Relaxed point defects in MgTe (P63/mmc)

Each is one defect in a periodic cell, named by the atoms that it adds and removes. Nearby atoms may have rearranged, and its site needn't be the most stable one. Unless it was free, the lattice is the bulk crystal's, which may come from another functional.

One Mg vacancy (Mg47Te48, charge -2), relaxed in r2SCAN+rVV10:
95
Lattice="0 0 13.6788 12.5722 7.2586 0 0 14.5171 0" pbc="T T T"
Mg 2.058 3.56 0.001
Mg 6.287 3.629 0
Mg 0.001 7.259 0.001
Mg 4.192 7.258 0.001
Mg 8.461 7.26 0.001
Mg 10.518 10.821 -0.001
Mg 6.287 10.888 0
Mg 2.055 10.954 0.002
Mg 4.112 14.515 0
Mg 8.382 14.517 0
Mg 10.516 18.216 0
Te 0 2.457 1.738
Te 2.095 6.049 1.702
Te 6.286 6.048 1.702
Te 10.445 6.032 1.737
Te 0 9.679 1.723
Te 4.192 9.677 1.702
Te 8.383 9.68 1.723
Te 2.126 13.287 1.738
Te 6.287 13.307 1.701
Te 10.477 13.309 1.702
Te 4.191 16.935 1.723
Te 8.382 16.937 1.701
Mg 0.002 0.001 3.195
Mg 2.045 3.626 3.409
Mg 6.28 3.625 3.412
Mg 8.411 7.217 3.408
Mg 0.001 7.268 3.412
Mg 4.192 7.259 3.408
Mg 2.119 10.933 3.409
Mg 6.295 10.884 3.412
Mg 10.531 10.886 3.409
Mg 4.163 14.472 3.408
Mg 8.383 14.518 3.408
Mg 10.454 18.194 3.409
Te 4.18 4.84 5.119
Te 2.106 8.479 5.12
Te 6.294 8.458 5.118
Te 10.492 8.462 5.124
Te 0.002 12.113 5.124
Te 8.397 12.1 5.12
Te 2.085 15.72 5.123
Te 6.283 15.715 5.119
Te 10.472 15.738 5.118
Te 8.354 4.822 5.17
Te 0.002 4.875 5.17
Te 4.222 12.079 5.17
Mg 0.001 0 6.84
Mg 2.086 3.611 6.84
Mg 6.287 3.629 6.84
Mg 0.001 7.259 6.84
Mg 4.192 7.259 6.84
Mg 8.404 7.26 6.84
Mg 2.084 10.906 6.84
Mg 6.287 10.888 6.84
Mg 10.489 10.869 6.839
Mg 4.17 14.516 6.84
Mg 8.382 14.517 6.839
Mg 10.488 18.166 6.84
Te 4.22 2.436 8.51
Te 0 9.643 8.51
Te 8.351 9.696 8.509
Te 0 2.405 8.556
Te 2.102 6.038 8.562
Te 6.291 6.06 8.56
Te 10.489 6.057 8.557
Te 4.177 9.676 8.56
Te 2.082 13.314 8.555
Te 6.28 13.319 8.562
Te 10.469 13.297 8.559
Te 8.394 16.935 8.56
Mg 2.12 3.582 10.271
Mg 6.294 3.633 10.267
Mg 0 7.249 10.268
Mg 4.192 7.258 10.272
Mg 8.41 7.304 10.271
Mg 10.455 10.842 10.271
Mg 2.043 10.889 10.271
Mg 6.278 10.892 10.268
Mg 8.382 14.517 10.272
Mg 4.162 14.559 10.271
Mg 10.529 18.15 10.271
Mg 0 -0.001 10.485
Te 10.447 8.488 11.942
Te 0.002 12.06 11.942
Te 2.128 15.744 11.943
Te 0.002 4.838 11.957
Te 4.193 4.838 11.978
Te 8.384 4.84 11.956
Te 2.098 8.466 11.978
Te 6.287 8.469 11.978
Te 4.191 12.096 11.957
Te 8.382 12.099 11.978
Te 6.288 15.727 11.978
Te 10.478 15.726 11.978
